Relaxed surfaces of Al2S3 (R-3m)

Miller indices refer to the conventional cell with roughly a = 3.5 Å, c = 26.0 Å. A slab's termination, or an adsorbate's site, needn't be the most stable one. Unless it was free, the lattice is the bulk crystal's, which may come from another functional.

A (0001) slab (4 Al and 6 S atoms), relaxed in r2SCAN+rVV10 with the first 4 atoms held:
10
Lattice="3.478 0 0 -1.739 3.0121 0 0 0 28.2919" pbc="T T F"
Al 0 0 11.432
S 1.739 1.004 12.54
S 0 2.008 15.752
Al 0 0 16.86
S 0 0 6.96
Al 1.739 1.004 8.068
S 0 2.008 9.75
S 1.739 1.004 18.542
Al 0 2.008 20.224
S 0 0 21.332
